Relaxed structures from a DFT study of an O vacancy in amorphous In-Ga-Zn oxide (In:Ga:Zn = 1:1:2)

They can include metastable forms and reference structures, such as a clean host or a free molecule. Learned potentials proposed many of the starting structures, and made any amorphous part.

A periodic cell (Ga18In18O89Zn36, charge +2), relaxed in r2SCAN:
161
Lattice="12.7258 0 0 0 12.7258 0 0 0 12.7258" pbc="T T T"
Zn 6.312 10.01 0.029
Zn 0.058 5.577 0.071
Zn 10.672 7.503 0.064
Ga 0.715 8.87 0.056
In 3.468 2.011 0.256
O 9.855 2.54 0.312
O 12.591 1.006 0.449
O 7.54 8.059 0.446
O 10.015 12.319 0.477
O 2.363 8.236 0.622
O 12.38 10.311 0.675
O 12.479 7.472 0.8
Ga 8.191 3.087 0.969
O 7.183 1.555 1.123
In 1.046 11.992 1.059
O 2.895 5.417 1.424
Zn 3.573 9.593 1.375
Zn 8.447 11.634 1.434
Zn 10.822 1.102 1.499
O 9.518 9.862 1.542
O 2.285 1.019 1.639
O 4.735 2.977 1.553
O 12.063 4.649 1.551
O 5.795 5.905 1.859
Ga 8.694 8.273 1.934
O 5.542 9.702 1.85
O 10.079 7.013 1.959
Ga 4.408 4.691 2.147
Zn 0.65 2.001 2.168
Zn 10.268 5.061 2.234
Zn 2.317 7.043 2.333
O 2.417 10.802 2.327
O 8.711 3.977 2.494
In 11.201 10.608 2.513
Zn 5.867 1.655 2.614
O 5.043 12.659 2.635
Zn 11.955 7.527 2.683
In 5.692 7.744 2.856
O 0.072 11.934 2.926
O 11.644 1.857 3.042
Zn 3.211 12.557 2.976
Ga 5.822 11.077 3.115
Ga 0.174 4.789 3.176
O 3.653 8.102 3.192
O 7.589 11.558 3.165
O 1.374 3.436 3.278
O 7.665 8.134 3.397
O 0.807 6.52 3.53
O 10.219 12.214 3.461
O 11.988 9.096 3.729
O 4.143 4.537 3.966
Ga 7.927 3.775 4.137
O 11.269 4.757 4.127
O 6.777 2.281 4.2
In 1.215 10.577 4.176
Zn 11.873 0.193 4.371
Zn 10.886 2.859 4.521
Ga 8.857 11.577 4.471
Ga 2.629 3.702 4.565
O 2.321 12.344 4.641
O 5.285 10.348 4.678
O 7.227 5.248 4.834
O 5.613 7.345 5.037
In 4.025 8.705 5.233
O 9.085 2.846 5.309
Zn 5.298 5.396 5.273
In 7.757 7.216 5.292
O 1.932 9.099 5.453
O 9.341 10.145 5.49
O 12.313 11.045 5.533
Ga 7.683 1.607 5.686
Zn 10.876 5.777 5.713
In 1.399 6.849 5.651
O 9.772 7.345 5.743
O 11.823 1.62 5.809
O 2.912 2.355 5.791
In 11.242 9.118 5.783
O 8.618 0.033 5.94
O 1.858 4.801 5.855
Ga 2.874 0.52 6.074
O 12.257 7.228 6.404
Zn 5.542 11.1 6.429
O 4.521 12.695 6.683
Zn 10.287 1.094 6.865
O 3.01 7.308 6.878
O 4.903 4.77 7.034
Zn 0.418 2.077 7.06
O 6.673 1.859 7.201
O 4.44 9.62 7.176
Zn 0.148 11.686 7.243
O 10.955 4.594 7.299
O 1.539 0.4 7.376
In 3.043 3.824 7.417
O 7.576 7.55 7.43
In 9.117 10.962 7.428
Zn 6.37 3.694 7.605
O 7.025 10.552 7.637
O 8.009 4.756 7.73
Zn 9.462 7.728 7.721
Zn 6.127 8.789 7.787
In 2.492 9.225 7.774
O 11.049 12.281 7.806
O 10.48 9.392 7.93
Ga 5.303 0.88 8.041
Zn 11.928 6.077 8.114
O 9.286 2.024 8.182
Ga 9.535 3.834 8.162
O 0.865 10.271 8.371
O 1.345 2.914 8.469
Zn 3.68 6.52 8.497
O 4.086 2.143 8.591
In 6.921 6.056 8.926
O 0.796 5.975 9
O 5.378 7.388 8.983
Zn 7.968 1.015 9.177
O 10.523 7.021 9.209
In 2.375 1.107 9.329
O 3.264 4.841 9.306
O 6.212 0.112 9.391
O 8.864 11.901 9.366
O 2.91 8.245 9.636
Zn 6.96 11.091 9.604
Ga 10.693 12.348 9.604
O 6.206 4.104 9.71
Zn 11.208 9.052 9.81
O 3.154 11.891 9.772
Zn 4.445 3.508 10.115
O 9.507 4.144 10.088
In 1.36 4.293 10.164
Zn 1.259 7.341 10.231
O 0.669 0.413 10.256
In 0.992 10.993 10.318
Ga 9.725 5.969 10.474
O 11.509 10.976 10.497
O 10.77 1.119 10.648
O 6.693 9.498 10.64
O 7.979 6.614 10.713
In 4.721 8.513 10.662
Zn 7.689 3.498 10.768
O 0.364 8.892 10.95
O 7.689 1.547 11.142
O 2.927 2.702 11.113
O 12.574 3.311 11.284
Zn 8.222 8.552 11.277
Ga 12.454 1.471 11.39
O 10.084 8.849 11.536
Ga 3.744 11.681 11.485
O 1.504 5.873 11.62
Zn 10.737 3.714 11.756
Zn 9.353 0.906 11.925
O 4.876 6.83 11.87
O 10.772 5.718 11.957
O 4.446 10.076 12.067
O 2.023 11.262 12.136
O 4.682 0.446 12.184
Ga 6.535 0.609 12.341
Zn 10.692 10.638 12.295
O 7.551 4.328 12.515
Zn 3.131 6.417 12.508
O 7.249 11.673 12.611
In 6.671 6.173 12.666

A periodic cell (Ga18In18O89Zn36, charge +2), relaxed in HSE06:
161
Lattice="12.7258 0 0 0 12.7258 0 0 0 12.7258" pbc="T T T"
Zn 6.268 10.065 0.018
Zn 0.055 5.598 0.066
Zn 10.668 7.502 0.067
Ga 0.718 8.876 0.056
In 3.472 2.002 0.252
O 9.85 2.549 0.298
O 12.602 1 0.436
O 7.568 8.011 0.469
O 10.016 12.319 0.472
O 2.356 8.239 0.633
O 12.384 10.314 0.684
O 12.477 7.484 0.793
Ga 8.194 3.098 0.963
O 7.174 1.581 1.116
In 1.042 11.991 1.064
O 2.902 5.423 1.439
Zn 3.568 9.574 1.42
Zn 8.463 11.619 1.44
Zn 10.837 1.114 1.471
O 4.717 2.973 1.548
O 2.284 1.019 1.627
O 12.072 4.666 1.554
O 9.524 9.852 1.567
O 5.551 9.702 1.849
O 5.781 5.904 1.868
O 10.088 7.013 1.967
Ga 8.702 8.264 1.953
Zn 0.658 2.006 2.169
Ga 4.403 4.68 2.154
Zn 10.275 5.064 2.241
Zn 2.324 7.045 2.344
O 2.406 10.806 2.331
O 8.711 3.983 2.489
In 11.208 10.602 2.52
Zn 5.866 1.65 2.613
Zn 11.961 7.529 2.679
O 5.046 12.652 2.662
In 5.705 7.74 2.856
O 0.076 11.923 2.93
O 11.647 1.853 3.03
Zn 3.207 12.554 2.967
Ga 5.833 11.072 3.121
Ga 0.177 4.799 3.176
O 3.678 8.11 3.177
O 7.596 11.552 3.172
O 1.369 3.445 3.287
O 7.665 8.112 3.407
O 0.813 6.523 3.537
O 10.226 12.194 3.463
O 11.971 9.093 3.729
O 4.141 4.507 3.968
Ga 7.926 3.77 4.127
O 11.278 4.757 4.127
O 6.786 2.279 4.195
In 1.222 10.586 4.188
Zn 11.87 0.2 4.353
Zn 10.895 2.857 4.518
Ga 8.861 11.583 4.475
Ga 2.618 3.71 4.574
O 2.336 12.336 4.646
O 5.294 10.338 4.677
O 7.224 5.236 4.834
O 5.605 7.337 5.03
In 4.033 8.708 5.22
O 9.084 2.846 5.292
Zn 5.293 5.385 5.269
In 7.75 7.192 5.293
O 1.953 9.086 5.417
O 9.352 10.162 5.498
O 12.331 11.011 5.542
Ga 7.686 1.617 5.686
Zn 10.872 5.78 5.709
In 1.393 6.863 5.654
O 9.762 7.346 5.731
O 11.821 1.613 5.805
O 2.842 2.353 5.804
In 11.233 9.119 5.772
O 8.612 0.04 5.934
O 1.868 4.824 5.856
Ga 2.88 0.513 6.077
O 12.253 7.236 6.393
Zn 5.534 11.096 6.43
O 4.527 12.702 6.681
Zn 10.291 1.093 6.872
O 2.989 7.317 6.888
Zn 0.458 2.06 7.027
O 4.876 4.758 7.026
O 6.659 1.876 7.183
O 4.441 9.605 7.162
Zn 0.152 11.668 7.249
O 10.932 4.617 7.304
O 1.547 0.388 7.374
In 3.027 3.824 7.419
O 7.573 7.535 7.418
In 9.118 10.959 7.424
Zn 6.354 3.705 7.617
O 7.032 10.538 7.634
O 7.994 4.76 7.747
Zn 9.46 7.732 7.704
Zn 6.13 8.776 7.772
In 2.514 9.212 7.786
O 11.053 12.279 7.804
O 10.471 9.395 7.922
Ga 5.307 0.893 8.034
Zn 11.92 6.093 8.113
O 9.278 2.035 8.173
Ga 9.523 3.843 8.162
O 0.912 10.275 8.378
O 1.348 2.909 8.469
Zn 3.702 6.516 8.489
O 4.077 2.137 8.586
In 6.932 6.063 8.94
O 0.764 5.973 9.032
O 5.394 7.388 8.993
Zn 7.978 1.006 9.179
O 10.508 7.032 9.207
In 2.369 1.109 9.324
O 3.242 4.841 9.293
O 6.222 0.109 9.365
O 8.874 11.895 9.351
O 2.933 8.237 9.639
Zn 6.966 11.084 9.589
Ga 10.7 12.337 9.596
O 6.194 4.121 9.715
Zn 11.189 9.05 9.814
O 3.151 11.913 9.782
Zn 4.426 3.514 10.1
O 9.498 4.155 10.084
O 0.669 0.408 10.244
In 1.348 4.295 10.156
Zn 1.282 7.337 10.243
In 0.994 10.996 10.318
Ga 9.724 5.977 10.471
O 11.518 10.97 10.487
O 10.772 1.099 10.646
O 7.983 6.616 10.71
In 4.731 8.503 10.672
O 6.687 9.509 10.669
Zn 7.674 3.51 10.774
O 0.384 8.9 10.953
O 7.681 1.552 11.14
O 2.932 2.694 11.123
O 12.573 3.297 11.262
Zn 8.208 8.541 11.314
Ga 12.457 1.462 11.378
O 10.076 8.856 11.544
Ga 3.729 11.688 11.489
O 1.516 5.858 11.623
Zn 10.74 3.717 11.73
Zn 9.351 0.911 11.922
O 10.771 5.722 11.947
O 4.884 6.831 11.882
O 4.423 10.077 12.047
O 2.008 11.287 12.134
O 4.686 0.442 12.192
Ga 6.537 0.623 12.348
Zn 10.709 10.641 12.294
O 7.538 4.337 12.521
Zn 3.132 6.416 12.523
O 7.248 11.694 12.632
In 6.662 6.169 12.688

A periodic cell (Ga18In18O89Zn36), relaxed in r2SCAN:
161
Lattice="12.7258 0 0 0 12.7258 0 0 0 12.7258" pbc="T T T"
Zn 10.788 7.283 0.135
Zn 6.329 9.982 0.103
In 3.535 2.274 0.163
In 6.586 6.11 0.169
O 7.124 11.716 0.179
O 4.262 4.209 0.31
Ga 0.672 8.822 0.33
O 9.931 12.243 0.348
O 12.435 0.969 0.361
O 9.912 2.47 0.404
O 7.557 7.998 0.542
Zn 0.8 5.582 0.565
O 12.367 10.338 0.793
Ga 8.294 3.149 1.009
O 12.563 7.302 1.004
O 2.307 8.442 1.021
O 7.025 1.807 1.147
In 0.987 12.113 1.1
Zn 3.564 9.876 1.175
O 2.19 1.248 1.36
O 12.323 4.28 1.411
Zn 10.74 0.878 1.639
Zn 8.501 11.573 1.571
Zn 0.458 2.414 1.712
O 9.563 9.771 1.657
O 2.256 5.39 1.915
O 5.446 9.671 1.92
O 5.502 6.07 2.008
Ga 8.758 8.148 2.02
O 10.166 6.886 2.05
Ga 4.138 4.783 2.168
O 2.527 11.106 2.249
Zn 10.627 4.95 2.334
O 8.894 4.05 2.509
O 4.373 2.798 2.572
Zn 2.319 7.279 2.561
In 11.231 10.63 2.705
Zn 3.161 0.184 2.777
Zn 5.997 1.609 2.836
O 5.019 12.708 2.753
Zn 11.962 7.413 2.906
O 11.704 1.896 2.967
O 0.091 11.987 3.069
O 9.989 12.277 3.069
In 5.681 7.899 3.184
Ga 5.721 11.091 3.16
O 7.505 11.442 3.281
O 7.724 7.872 3.482
O 1.487 2.77 3.555
In 0.952 4.738 3.666
O 3.717 7.693 3.764
O 11.898 9.048 3.803
O 0.892 6.804 3.994
Ga 3.285 2.984 4.072
Ga 8.053 3.754 4.094
O 3.597 4.816 4.058
O 11.52 4.782 4.128
Zn 0.315 1.008 4.209
O 7.223 2.101 4.197
In 1.395 10.726 4.256
Zn 10.952 2.856 4.431
Ga 8.898 11.708 4.424
O 2.149 0.108 4.516
O 5.182 10.25 4.666
O 7.041 5.028 4.854
Zn 4.337 6.157 5.318
In 3.416 9.13 5.289
O 9.286 3.107 5.379
In 7.753 6.919 5.418
O 9.556 10.275 5.381
O 5.732 7.576 5.46
Zn 10.959 5.733 5.706
O 12.064 1.887 5.827
O 3.339 2.348 5.769
O 9.79 7.234 5.818
O 12.642 10.688 5.784
O 8.818 0.078 5.941
Ga 8.032 1.749 5.921
Ga 1.212 6.617 5.914
In 11.312 9.06 5.863
O 1.275 4.722 6.005
Ga 3.014 0.539 6.072
Zn 5.646 11.046 6.366
Zn 6.368 4.131 6.54
O 2.825 7.239 6.499
O 12.308 7.172 6.531
O 4.72 12.71 6.502
Zn 10.672 1.075 6.866
O 6.598 2.232 6.947
Zn 0.007 3.379 6.939
O 4.703 4.996 6.861
O 4.323 9.706 7.187
In 3.02 3.835 7.28
Zn 5.989 8.527 7.321
In 9.136 10.94 7.325
O 11.07 4.511 7.368
Zn 0.272 11.652 7.364
O 7.594 7.436 7.529
O 7.066 10.372 7.509
O 1.95 12.716 7.452
O 7.949 4.791 7.555
Ga 5.42 1.097 7.801
Zn 9.418 7.683 7.798
O 11.149 12.215 7.822
O 9.212 1.964 7.864
Ga 9.416 3.814 8.038
O 10.436 9.339 7.963
O 1.308 2.956 8.346
Zn 11.883 6.163 8.255
Zn 3.498 6.726 8.343
O 4.059 2.149 8.458
In 2.916 10.289 8.512
O 0.899 10.324 8.678
O 5.287 7.378 8.848
In 6.797 5.935 8.935
O 6.354 0.144 9.032
O 0.769 6.073 9.129
Zn 8.082 1.006 9.181
In 2.336 1.127 9.241
O 3.225 4.949 9.182
O 10.454 6.955 9.314
O 8.86 11.837 9.268
Zn 6.939 11.037 9.411
Ga 10.663 12.213 9.592
O 2.977 8.437 9.669
O 3.451 11.928 9.754
Zn 4.404 3.519 9.934
O 9.318 4.071 9.899
O 6.128 4.215 9.943
Zn 11.005 8.925 9.9
In 1.365 4.284 10.11
O 0.67 0.326 10.22
Zn 1.389 7.42 10.341
O 10.733 1.064 10.501
Ga 9.6 5.784 10.519
In 4.864 8.507 10.61
O 11.329 10.833 10.59
In 0.713 10.915 10.636
O 7.914 6.579 10.677
O 6.756 9.57 10.708
Zn 7.63 3.486 10.833
O 2.855 2.638 10.892
O 7.692 1.496 11.156
O 12.621 3.247 11.243
O 0.399 8.824 11.223
Ga 12.398 1.433 11.273
Zn 8.194 8.407 11.351
Ga 3.779 11.788 11.548
O 1.73 5.825 11.638
O 10.08 8.688 11.682
Zn 9.427 0.959 11.908
O 4.982 6.896 11.869
O 10.608 5.598 12.005
Zn 3.549 5.71 12.059
O 4.465 10.138 12.065
O 4.7 0.581 12.211
O 2.046 11.414 12.154
Zn 11.2 3.828 12.435
Ga 6.562 0.66 12.464
Zn 10.555 10.473 12.472
O 7.664 4.402 12.579

A periodic cell (Ga18In18O89Zn36), relaxed in HSE06:
161
Lattice="12.7258 0 0 0 12.7258 0 0 0 12.7258" pbc="T T T"
In 3.497 2.26 0.106
Zn 10.792 7.277 0.129
Zn 6.28 10.065 0.076
In 6.57 6.097 0.236
O 7.126 11.756 0.183
O 4.226 4.167 0.348
Ga 0.683 8.837 0.346
O 9.934 12.237 0.342
O 12.448 0.968 0.353
O 9.902 2.474 0.39
Zn 0.797 5.593 0.576
O 7.596 7.919 0.561
O 12.373 10.348 0.8
Ga 8.295 3.154 1.007
O 12.567 7.318 1.002
O 7.013 1.83 1.144
O 2.306 8.459 1.055
In 0.991 12.128 1.103
Zn 3.565 9.885 1.187
O 2.197 1.275 1.356
O 12.306 4.272 1.365
Zn 10.749 0.874 1.627
Zn 8.514 11.556 1.567
Zn 0.446 2.438 1.717
O 9.568 9.755 1.66
O 2.247 5.4 1.927
O 5.459 9.678 1.914
O 5.466 6.059 2.039
Ga 8.774 8.128 2.031
O 10.181 6.874 2.051
Ga 4.116 4.76 2.197
O 2.53 11.136 2.231
Zn 10.643 4.936 2.33
O 8.903 4.04 2.509
Zn 2.329 7.282 2.58
O 4.392 2.823 2.654
In 11.241 10.623 2.693
Zn 3.175 0.198 2.765
Zn 5.997 1.616 2.84
O 5.031 12.706 2.772
Zn 11.965 7.414 2.906
O 11.705 1.887 2.963
O 0.1 11.976 3.069
O 10.004 12.256 3.063
In 5.683 7.909 3.195
Ga 5.737 11.091 3.164
O 7.518 11.436 3.281
O 7.718 7.853 3.476
O 1.481 2.79 3.561
In 0.998 4.76 3.712
O 3.729 7.715 3.772
O 11.847 9.043 3.802
O 0.893 6.819 4.009
Ga 3.27 2.99 4.103
Ga 8.07 3.739 4.094
O 3.522 4.832 4.08
O 11.552 4.784 4.121
Zn 0.317 1.015 4.206
O 7.238 2.094 4.196
In 1.41 10.756 4.264
Zn 10.977 2.863 4.434
Ga 8.911 11.705 4.417
O 2.157 0.127 4.51
O 5.197 10.242 4.663
O 7.068 5.012 4.857
Zn 4.321 6.169 5.328
In 3.413 9.154 5.276
O 9.296 3.088 5.372
In 7.754 6.903 5.403
O 5.745 7.56 5.445
O 9.556 10.283 5.389
Zn 10.971 5.729 5.703
O 12.062 1.888 5.832
O 3.319 2.354 5.789
O 9.786 7.218 5.796
O 12.663 10.657 5.788
O 8.815 0.073 5.932
Ga 8.034 1.742 5.912
Ga 1.209 6.643 5.925
In 11.306 9.069 5.854
O 1.268 4.748 6.025
Ga 3.006 0.545 6.076
Zn 5.628 11.044 6.372
Zn 6.368 4.123 6.538
O 12.302 7.187 6.534
O 2.82 7.258 6.504
O 4.705 12.708 6.507
O 4.692 4.979 6.846
Zn 10.666 1.068 6.866
O 6.597 2.215 6.934
Zn 0.004 3.378 6.946
O 4.308 9.698 7.179
In 3.008 3.841 7.28
Zn 5.992 8.512 7.306
In 9.117 10.936 7.316
O 1.917 0.031 7.436
O 11.065 4.513 7.369
Zn 0.28 11.631 7.367
O 7.593 7.414 7.502
O 7.058 10.365 7.512
O 7.939 4.773 7.568
Ga 5.418 1.091 7.797
Zn 9.418 7.666 7.763
O 11.155 12.21 7.816
O 9.213 1.963 7.867
O 10.405 9.343 7.942
Ga 9.414 3.81 8.041
O 1.311 2.968 8.346
Zn 11.893 6.165 8.251
Zn 3.518 6.729 8.344
O 4.054 2.135 8.453
In 2.939 10.245 8.545
O 0.936 10.325 8.688
In 6.812 5.936 8.932
O 5.309 7.378 8.86
O 6.353 0.137 9.023
Zn 8.079 0.998 9.182
In 2.319 1.129 9.217
O 3.212 4.95 9.161
O 0.75 6.072 9.169
O 10.455 6.962 9.288
O 8.864 11.828 9.252
Zn 6.945 11.027 9.409
Ga 10.666 12.202 9.578
O 3.009 8.413 9.687
O 3.442 11.914 9.739
Zn 4.405 3.524 9.89
O 9.318 4.08 9.895
O 6.123 4.23 9.939
Zn 10.946 8.935 9.874
In 1.365 4.286 10.107
O 0.675 0.325 10.211
Zn 1.399 7.413 10.371
O 10.737 1.038 10.502
Ga 9.609 5.796 10.495
O 7.935 6.589 10.632
In 4.881 8.472 10.635
O 11.337 10.822 10.57
In 0.712 10.918 10.633
O 6.741 9.57 10.746
Zn 7.625 3.515 10.84
O 2.848 2.639 10.865
O 7.686 1.511 11.155
O 12.619 3.233 11.209
O 0.457 8.848 11.248
Ga 12.399 1.424 11.263
Zn 8.178 8.378 11.392
Ga 3.759 11.795 11.531
O 1.746 5.804 11.649
O 10.076 8.692 11.674
Zn 9.425 0.961 11.904
O 4.994 6.873 11.896
O 10.607 5.605 11.98
Zn 3.556 5.69 12.103
O 4.432 10.143 12.052
O 2.029 11.457 12.142
O 4.693 0.585 12.196
Zn 11.2 3.831 12.397
Ga 6.554 0.691 12.463
Zn 10.571 10.471 12.464
O 7.64 4.411 12.597

A periodic cell (Ga18In18O89Zn36), relaxed in r2SCAN:
161
Lattice="12.7258 0 0 0 12.7258 0 0 0 12.7258" pbc="T T T"
Zn 6.271 10.137 0.035
In 3.5 2.243 0.136
In 6.599 6.05 0.104
Zn 10.772 7.278 0.13
O 7.194 11.784 0.106
O 4.26 4.163 0.27
Ga 0.658 8.809 0.258
O 12.454 0.953 0.375
O 9.92 2.457 0.443
O 9.96 12.236 0.369
Zn 0.761 5.561 0.531
O 7.606 7.869 0.559
O 2.315 8.379 0.82
O 12.37 10.311 0.791
Ga 8.294 3.141 1.019
O 12.56 7.296 0.981
O 6.993 1.837 1.148
In 1.001 12.073 1.123
O 2.201 1.22 1.375
O 12.324 4.276 1.446
Zn 3.593 9.703 1.395
Zn 8.522 11.565 1.557
Zn 10.762 0.856 1.658
Zn 0.468 2.384 1.714
O 9.57 9.762 1.654
O 2.27 5.345 1.862
O 5.585 9.734 1.861
O 5.538 5.968 1.97
O 10.178 6.862 2.05
Ga 8.782 8.128 2.011
Ga 4.145 4.728 2.131
Zn 10.601 4.936 2.34
O 2.544 11.069 2.267
Zn 2.297 7.231 2.438
O 8.858 4.061 2.521
O 4.361 2.807 2.595
In 11.269 10.6 2.716
O 5.044 12.704 2.711
Zn 3.187 0.152 2.779
Zn 5.989 1.614 2.844
Zn 11.974 7.396 2.884
O 11.721 1.884 2.982
In 5.689 7.833 2.985
O 0.138 11.945 3.096
O 10.064 12.258 3.105
O 3.68 8.221 3.237
Ga 5.788 11.107 3.152
O 7.553 11.536 3.263
O 7.71 7.908 3.459
O 1.49 2.775 3.554
In 0.893 4.721 3.612
O 11.817 8.988 3.821
O 0.932 6.784 3.938
O 3.608 4.859 4.04
Ga 3.269 3.016 4.085
Ga 8.027 3.786 4.113
O 11.491 4.777 4.135
Zn 0.319 0.966 4.213
O 7.17 2.147 4.232
In 1.495 10.695 4.31
Zn 10.947 2.841 4.438
Ga 8.939 11.707 4.432
O 2.185 0.114 4.521
O 5.265 10.35 4.699
O 7.032 5.06 4.909
O 5.532 7.558 5.188
In 3.648 9.009 5.23
O 9.273 3.111 5.372
Zn 4.441 5.985 5.366
In 7.654 7.015 5.368
O 9.525 10.266 5.418
Zn 10.905 5.739 5.698
O 12.071 1.876 5.824
O 3.356 2.378 5.778
O 9.722 7.226 5.832
O 12.653 10.652 5.77
O 8.837 0.089 5.944
Ga 8.033 1.745 5.911
Ga 1.228 6.602 5.867
In 11.289 9.043 5.874
O 1.29 4.711 5.985
Ga 3.033 0.563 6.079
O 2.876 7.179 6.427
Zn 5.678 11.096 6.403
O 12.309 7.151 6.48
O 4.728 0.014 6.554
Zn 6.446 4.106 6.597
Zn 10.682 1.075 6.871
Zn 0.014 3.389 6.915
O 6.644 2.217 7.007
O 4.779 4.958 6.959
O 4.38 9.702 7.213
In 3.02 3.844 7.302
Zn 0.268 11.65 7.333
O 11.075 4.51 7.354
O 7.482 7.456 7.449
In 9.158 10.959 7.361
O 1.947 12.721 7.437
O 7.985 4.82 7.619
Zn 6.037 8.692 7.633
O 7.079 10.439 7.601
Zn 9.34 7.656 7.783
O 11.146 12.206 7.827
Ga 5.424 1.115 7.857
O 9.247 1.973 7.879
O 10.397 9.308 7.974
Ga 9.449 3.816 8.066
Zn 11.863 6.183 8.223
O 1.298 2.958 8.34
Zn 3.481 6.76 8.349
O 4.049 2.164 8.477
In 2.913 10.299 8.475
O 0.898 10.327 8.647
In 6.745 5.918 8.942
O 5.274 7.394 8.941
O 6.353 0.186 9.107
O 0.746 6.067 9.101
Zn 8.097 1.038 9.187
In 2.317 1.123 9.235
O 3.207 4.968 9.18
O 10.407 6.936 9.278
O 8.868 11.872 9.294
Zn 6.962 11.1 9.516
O 2.944 8.43 9.64
Ga 10.676 12.244 9.609
O 3.427 11.92 9.752
O 9.35 4.051 9.924
Zn 10.999 8.911 9.906
Zn 4.376 3.534 9.96
O 6.108 4.214 9.984
In 1.335 4.284 10.096
O 0.626 0.334 10.179
Zn 1.357 7.413 10.317
O 10.727 1.085 10.53
Ga 9.588 5.781 10.516
O 11.31 10.842 10.592
In 0.69 10.92 10.6
O 7.896 6.575 10.658
In 4.779 8.511 10.7
O 6.726 9.576 10.748
Zn 7.645 3.478 10.812
O 2.817 2.63 10.88
O 7.71 1.518 11.168
O 0.316 8.811 11.153
Ga 12.402 1.43 11.293
O 12.624 3.246 11.277
Zn 8.158 8.396 11.401
O 1.7 5.818 11.616
Ga 3.731 11.773 11.557
O 10.057 8.68 11.676
Zn 9.422 0.943 11.936
O 4.949 6.878 11.917
O 10.627 5.598 11.984
Zn 3.502 5.704 12.104
O 4.406 10.135 12.084
O 1.988 11.448 12.123
O 4.684 0.569 12.197
Ga 6.543 0.707 12.449
Zn 11.174 3.82 12.438
Zn 10.558 10.458 12.477
O 7.725 4.384 12.552

A periodic cell (Ga18In18O89Zn36), relaxed in HSE06:
161
Lattice="12.7258 0 0 0 12.7258 0 0 0 12.7258" pbc="T T T"
Zn 6.233 10.181 0.031
In 3.474 2.227 0.089
Zn 10.776 7.273 0.122
O 7.185 11.803 0.119
In 6.591 6.052 0.158
O 4.224 4.128 0.307
Ga 0.671 8.824 0.272
O 12.467 0.951 0.371
O 9.911 2.464 0.428
O 9.958 12.233 0.36
Zn 0.766 5.577 0.545
O 7.634 7.83 0.568
O 12.378 10.322 0.797
O 2.312 8.389 0.858
Ga 8.293 3.144 1.015
O 12.561 7.312 0.978
O 6.987 1.849 1.142
In 1.01 12.085 1.126
O 2.21 1.241 1.369
O 12.312 4.273 1.414
Zn 3.591 9.703 1.432
Zn 10.771 0.853 1.647
Zn 8.531 11.549 1.554
Zn 0.461 2.402 1.719
O 9.578 9.75 1.656
O 2.261 5.356 1.88
O 5.584 9.733 1.868
O 5.501 5.978 1.985
O 10.186 6.858 2.047
Ga 8.792 8.119 2.023
Ga 4.128 4.713 2.156
Zn 10.61 4.931 2.337
O 2.546 11.095 2.256
O 8.865 4.052 2.518
Zn 2.307 7.236 2.463
O 4.378 2.824 2.662
In 11.279 10.598 2.705
O 5.055 12.699 2.744
Zn 3.198 0.164 2.773
Zn 5.987 1.62 2.842
Zn 11.972 7.405 2.88
O 11.724 1.876 2.98
In 5.688 7.837 3.013
O 0.145 11.934 3.095
O 10.074 12.241 3.096
Ga 5.801 11.103 3.164
O 3.693 8.224 3.26
O 7.566 11.518 3.265
O 7.706 7.885 3.454
O 1.488 2.8 3.556
In 0.917 4.74 3.642
O 11.773 8.989 3.819
O 0.926 6.795 3.951
Ga 3.258 3.031 4.111
Ga 8.041 3.77 4.109
O 11.512 4.781 4.128
O 3.564 4.877 4.056
Zn 0.318 0.971 4.212
O 7.188 2.135 4.221
In 1.503 10.723 4.323
Zn 10.966 2.847 4.44
Ga 8.95 11.706 4.425
O 2.185 0.132 4.519
O 5.283 10.332 4.704
O 7.053 5.041 4.905
O 5.548 7.545 5.193
In 3.623 9.051 5.223
O 9.279 3.095 5.364
Zn 4.409 6.009 5.38
In 7.657 6.988 5.358
O 9.533 10.279 5.424
Zn 10.916 5.736 5.696
O 12.066 1.88 5.829
O 3.333 2.385 5.793
O 9.719 7.212 5.811
O 12.664 10.633 5.775
O 8.835 0.088 5.934
Ga 8.031 1.739 5.898
Ga 1.224 6.621 5.874
In 11.287 9.054 5.867
O 1.282 4.732 5.998
Ga 3.02 0.572 6.084
O 2.868 7.2 6.428
Zn 5.658 11.097 6.409
O 12.306 7.166 6.484
O 4.709 0.014 6.555
Zn 6.433 4.103 6.592
Zn 10.673 1.071 6.871
Zn 0.01 3.389 6.923
O 4.755 4.943 6.944
O 6.637 2.205 6.984
O 4.37 9.694 7.212
In 3.005 3.843 7.304
Zn 0.278 11.634 7.339
O 1.912 0.045 7.426
O 11.067 4.513 7.354
O 7.485 7.438 7.427
In 9.145 10.957 7.351
O 7.969 4.808 7.623
Zn 6.036 8.669 7.591
O 7.076 10.428 7.591
Ga 5.422 1.112 7.846
Zn 9.342 7.649 7.751
O 11.15 12.204 7.823
O 9.244 1.975 7.883
O 10.376 9.314 7.955
Ga 9.44 3.816 8.063
Zn 11.871 6.184 8.221
O 1.298 2.971 8.345
Zn 3.507 6.754 8.347
O 4.044 2.15 8.471
In 2.936 10.252 8.513
O 0.936 10.331 8.659
In 6.766 5.922 8.947
O 5.298 7.391 8.941
O 6.354 0.176 9.084
O 0.722 6.063 9.147
Zn 8.094 1.028 9.186
In 2.307 1.124 9.219
O 3.193 4.966 9.164
O 10.407 6.944 9.258
O 8.874 11.863 9.276
Zn 6.967 11.086 9.498
Ga 10.679 12.233 9.596
O 2.977 8.404 9.656
O 3.418 11.904 9.743
Zn 4.377 3.537 9.917
O 9.339 4.064 9.915
Zn 10.955 8.921 9.883
O 6.107 4.222 9.967
In 1.336 4.285 10.099
O 0.638 0.332 10.183
Zn 1.37 7.405 10.346
O 10.735 1.059 10.531
Ga 9.597 5.792 10.495
O 7.914 6.583 10.63
O 11.322 10.833 10.573
In 0.695 10.923 10.6
In 4.808 8.486 10.709
Zn 7.636 3.5 10.822
O 6.724 9.575 10.764
O 2.817 2.628 10.858
O 7.701 1.526 11.164
O 0.368 8.833 11.175
Ga 12.405 1.421 11.288
O 12.626 3.232 11.254
Zn 8.153 8.382 11.419
Ga 3.721 11.768 11.546
O 1.72 5.799 11.629
O 10.059 8.686 11.669
Zn 9.421 0.95 11.931
O 4.968 6.856 11.919
O 10.619 5.601 11.969
Zn 3.518 5.686 12.133
O 4.394 10.128 12.059
O 1.98 11.472 12.117
O 4.68 0.564 12.188
Ga 6.539 0.72 12.45
Zn 11.182 3.823 12.413
Zn 10.576 10.461 12.469
O 7.69 4.39 12.57
